Relaxed crystal structures

Ca4Al2(CO3)(OH)12·5H2O (P1), relaxed in r2SCAN+rVV10:
{"group": "P1", "cell": {"a": 5.715, "b": 8.35, "c": 9.65, "alpha": 65.93, "beta": 82.24, "gamma": 81.07}, "sites": [["Ca", "1a", 0, 0, 0], ["Ca", "1a", 0.0386, 0.2391, 0.611], ["Ca", "1a", 0.5038, 0.5049, 0.4966], ["Ca", "1a", 0.5454, 0.7385, 0.1036], ["Al", "1a", 0.0262, 0.6182, 0.3017], ["Al", "1a", 0.5173, 0.1234, 0.8056], ["H", "1a", -0.0051, 0.5985, 0.8359], ["H", "1a", 0.0024, 0.6216, 0.5596], ["H", "1a", 0.0544, 0.6338, 0.0329], ["H", "1a", 0.0825, 0.2535, 0.1211], ["H", "1a", 0.1911, 0.3427, 0.8411], ["H", "1a", 0.2098, 0.878, 0.2984], ["H", "1a", 0.2428, 0.1244, 0.3372], ["H", "1a", 0.2581, 0.6176, 0.7777], ["H", "1a", 0.312, 0.8334, 0.5721], ["H", "1a", 0.3458, 0.3963, 0.2669], ["H", "1a", 0.3609, 0.86, 0.8031], ["H", "1a", 0.4691, 0.4863, 0.9784], ["H", "1a", 0.5092, 0.1275, 0.295], ["H", "1a", 0.5431, 0.1322, 0.5371], ["H", "1a", 0.4864, 0.1034, 0.0769], ["H", "1a", 0.5804, 0.7616, 0.6176], ["H", "1a", 0.6811, 0.3903, 0.8], ["H", "1a", 0.7212, 0.4089, 0.0355], ["H", "1a", 0.7095, 0.8375, 0.3437], ["H", "1a", 0.8377, 0.9098, 0.7586], ["H", "1a", 0.849, 0.3566, 0.308], ["H", "1a", 0.8803, 0.147, 0.2315], ["C", "1a", 0.9028, 0.945, 0.5039], ["O", "1a", 0.0891, 0.5498, 0.508], ["O", "1a", 0.1003, 0.006, 0.4983], ["O", "1a", 0.1538, 0.5522, 0.8683], ["O", "1a", 0.1774, 0.8315, 0.2277], ["O", "1a", 0.2075, 0.2311, 0.83], ["O", "1a", 0.3367, 0.5085, 0.2763], ["O", "1a", 0.3587, 0.1808, 0.2499], ["O", "1a", 0.3688, 0.9094, 0.8763], ["O", "1a", 0.4209, 0.7247, 0.6188], ["O", "1a", 0.4537, 0.1919, 0.5977], ["O", "1a", 0.5838, 0.053, 0.0117], ["O", "1a", 0.6257, 0.5186, 0.9756], ["O", "1a", 0.6662, 0.3372, 0.7303], ["O", "1a", 0.7158, 0.7331, 0.3225], ["O", "1a", 0.7636, 0.0273, 0.3957], ["O", "1a", 0.8264, 0.0106, 0.7854], ["O", "1a", 0.8462, 0.8053, 0.6168], ["O", "1a", 0.8751, 0.4059, 0.378], ["O", "1a", 0.9252, 0.2228, 0.1223], ["O", "1a", 0.9588, 0.687, 0.0968]]}

AlPO4·2H2O (P21/c), relaxed in r2SCAN+rVV10:
{"group": "P2_1/n", "cell": {"a": 5.165, "b": 9.442, "c": 8.39, "beta": 90.53}, "sites": [["Al", "4e", 0.4021, 0.3208, 0.3087], ["P", "4e", -0.093, 0.1437, 0.1856], ["O", "4e", 0.1676, 0.1728, 0.2706], ["O", "4e", -0.1052, 0.221, 0.0253], ["O", "4e", -0.3133, 0.1984, 0.2908], ["O", "4e", -0.1168, -0.018, 0.165], ["O", "4e", 0.1154, 0.4438, 0.3198], ["O", "4e", 0.4187, 0.3582, 0.0821], ["H", "4e", -0.0738, 0.4353, 0.3314], ["H", "4e", 0.1539, 0.5392, 0.2777], ["H", "4e", 0.2829, 0.3334, 0.005], ["H", "4e", 0.5831, 0.337, 0.0308]]}

AlH8PO8 (I-4c2), relaxed in r2SCAN+rVV10:
{"group": "I-4c2", "cell": {"a": 7.97, "c": 10.667}, "sites": [["P", "4b", 0, 0, 0], ["Al", "4c", 0, 0.5, 0.25], ["O", "16i", 0.1405, 0.0792, 0.0796], ["O", "16i", 0.1523, 0.393, 0.1635], ["H", "16i", 0.147, 0.2767, 0.1308], ["H", "16i", 0.2564, 0.4763, 0.1206]]}

AlPO4·6H2O (P63mc), relaxed in r2SCAN+rVV10:
{"group": "P6_3mc", "cell": {"a": 6.703, "c": 11.516}, "sites": [["P", "2a", 0, 0, 0], ["Al", "2b", "1/3", "2/3", 0.1535], ["O", "2a", 0, 0, 0.1348], ["O", "6c", 0.8737, 0.1263, 0.9588], ["O", "6c", 0.1973, 0.8027, 0.2425], ["O", "6c", 0.4671, 0.5329, 0.0577], ["H", "6c", 0.122, 0.878, 0.2004], ["H", "6c", 0.1785, 0.8215, 0.3266], ["H", "12d", 0.6215, 0.6177, 1.02]]}

Al(SeO3)Br·6H2O (R3), relaxed in r2SCAN+rVV10:
{"group": "R3", "cell": {"a": 8.126, "c": 11.696}, "sites": [["Al", "3a", 0, 0, 0], ["Se", "3a", 0, 0, 0.3647], ["Br", "3a", 0, 0, 0.6597], ["O", "9b", 0.1615, -0.0477, 0.303], ["O", "9b", 0.1847, -0.0141, 0.0846], ["O", "9b", 0.2056, 0.1696, -0.1], ["H", "9b", 0.181, -0.029, 0.171], ["H", "9b", 0.2687, -0.0552, 0.0435], ["H", "9b", 0.194, 0.1631, -0.1834], ["H", "9b", 0.3388, 0.2311, -0.0764]]}

Al2(SeO3)3·6H2O (P-62c), relaxed in r2SCAN+rVV10:
{"group": "P-62c", "cell": {"a": 8.687, "c": 10.618}, "sites": [["Al", "4f", "1/3", "2/3", 0.0299], ["Se", "6h", 0.2507, 0.3781, 0.25], ["O", "6h", 0.3128, 0.2251, 0.25], ["O", "12i", 0.3772, 0.5102, 0.1266], ["O", "12i", 0.5193, 0.6833, -0.0737], ["H", "12i", 0.5835, 0.7782, -0.1381], ["H", "12i", 0.5199, 0.574, -0.0987]]}

Al(SeO3)Cl·6H2O (R3), relaxed in r2SCAN+rVV10:
{"group": "R3", "cell": {"a": 7.857, "c": 11.565}, "sites": [["Al", "3a", 0, 0, 0], ["Se", "3a", 0, 0, 0.3681], ["Cl", "3a", 0, 0, 0.6869], ["O", "9b", 0.1137, -0.1119, 0.303], ["O", "9b", 0.1918, -0.0108, 0.0922], ["O", "9b", 0.2111, 0.181, -0.0946], ["H", "9b", 0.175, -0.0491, 0.1777], ["H", "9b", 0.3124, 0.0047, 0.057], ["H", "9b", 0.1816, 0.1715, -0.1782], ["H", "9b", 0.3016, 0.3197, -0.0698]]}

Al(SeO3)Br·6H2O (R3), relaxed in r2SCAN+rVV10:
{"group": "R3", "cell": {"a": 7.725, "c": 13.868}, "sites": [["Al", "3a", 0, 0, 0], ["Se", "3a", 0, 0, 0.3097], ["Br", "3a", 0, 0, 0.7185], ["O", "9b", 0.1031, -0.1239, 0.2541], ["O", "9b", 0.1797, -0.0387, 0.0776], ["O", "9b", 0.2207, 0.1672, -0.0792], ["H", "9b", 0.1567, -0.0679, 0.1508], ["H", "9b", 0.3211, 0.0507, 0.0638], ["H", "9b", 0.1955, 0.137, -0.148], ["H", "9b", 0.3084, 0.3199, -0.0732]]}

Al(SeO3)Br·6H2O (R3), relaxed in r2SCAN:
{"group": "R3", "cell": {"a": 8.334, "c": 11.791}, "sites": [["Al", "3a", 0, 0, 0], ["Se", "3a", 0, 0, 0.3624], ["Br", "3a", 0, 0, 0.6605], ["O", "9b", 0.1695, -0.0281, 0.3013], ["O", "9b", 0.168, -0.0341, 0.0829], ["O", "9b", 0.2051, 0.1569, -0.1003], ["H", "9b", 0.1746, -0.0333, 0.1688], ["H", "9b", 0.2499, -0.0743, 0.0421], ["H", "9b", 0.1941, 0.1446, -0.1828], ["H", "9b", 0.3335, 0.2074, -0.0766]]}

Al(SeO3)Br·6H2O (R3c), relaxed in r2SCAN+rVV10:
{"group": "R3c", "cell": {"a": 7.108, "c": 31.701}, "sites": [["Al", "6a", 0, 0, 0], ["Se", "6a", 0, 0, 0.1407], ["Br", "6a", 0, 0, 0.367], ["O", "18b", -0.1017, 0.1443, 0.116], ["O", "18b", -0.1786, 0.0665, 0.0353], ["O", "18b", -0.2471, -0.1454, -0.034], ["H", "18b", -0.1381, 0.1078, 0.0657], ["H", "18b", -0.3336, -0.0507, 0.0355], ["H", "18b", -0.3249, -0.0657, -0.0411], ["H", "18b", -0.3469, -0.3041, -0.0375]]}

Al(NO3)(SeO3)·6H2O (R3), relaxed in r2SCAN+rVV10:
{"group": "R3", "cell": {"a": 8.734, "c": 11.11}, "sites": [["Al", "3a", 0, 0, 0], ["Se", "3a", 0, 0, 0.3769], ["N", "3a", 0, 0, 0.6591], ["O", "9b", 0.1827, 0.0162, 0.3104], ["O", "9b", 0.1096, -0.0965, 0.0903], ["O", "9b", -0.1, 0.1041, -0.1052], ["O", "9b", -0.149, -0.012, 0.6598], ["H", "9b", 0.147, -0.0539, 0.1755], ["H", "9b", 0.1975, -0.1239, 0.0478], ["H", "9b", -0.16, 0.0523, -0.1809], ["H", "9b", -0.1606, 0.1606, -0.0667]]}

CoAlO2(OH)2 (Pmc21), relaxed in r2SCAN+rVV10:
{"group": "Pmc2_1", "cell": {"a": 2.838, "b": 11.801, "c": 3.756}, "sites": [["Co", "2b", 0.5, 0.1795, 0.25], ["Al", "2a", 0, 0.6846, 0.2492], ["O", "2a", 0, 0.29, 0.2492], ["O", "2b", 0.5, 0.7913, 0.2478], ["O", "2a", 0, 0.0746, 0.2409], ["O", "2b", 0.5, 0.579, 0.2453], ["H", "2a", 0, 0.0221, 0.4512], ["H", "2b", 0.5, 0.52, 0.4333]]}

CoAlO2(OH)2 (P21/m), relaxed in r2SCAN+rVV10:
{"group": "P2_1/m", "cell": {"a": 4.287, "b": 2.837, "c": 9.396, "beta": 90.1}, "sites": [["Co", "2e", 0.0383, 0.25, 0.8653], ["Al", "2e", 0.4519, 0.25, 0.3587], ["O", "2e", 0.7012, 0.25, 0.1946], ["O", "2e", 0.2073, 0.25, 0.0557], ["O", "2e", 0.7994, 0.25, 0.6953], ["O", "2e", 0.3006, 0.25, 0.5558], ["H", "2e", 0.4343, 0.25, 0.0967], ["H", "2e", 0.081, 0.25, 0.5971]]}

CoAlO2(OH)2 (R-3m), relaxed in r2SCAN+rVV10:
{"group": "R-3m", "cell": {"a": 2.842, "c": 25.887}, "sites": [["Co", "3a", 0, 0, 0], ["Al", "3b", 0, 0, 0.5], ["O", "6c", 0, 0, 0.2038], ["O", "6c", 0, 0, 0.2965], ["H", "6c", 0, 0, 0.2504]]}

CoAlO2(OH)2 (Pmn21), relaxed in r2SCAN+rVV10:
{"group": "Pmn2_1", "cell": {"a": 2.843, "b": 11.841, "c": 3.735}, "sites": [["Co", "2a", 0, 0.0679, 0.75], ["Al", "2a", 0, 0.4309, 0.2461], ["O", "2a", 0, 0.0394, 0.2478], ["O", "2a", 0, 0.827, 0.2387], ["O", "2a", 0, 0.4584, 0.7468], ["O", "2a", 0, 0.6732, 0.7435], ["H", "2a", 0, 0.7735, 0.445], ["H", "2a", 0, 0.7305, 0.9393]]}
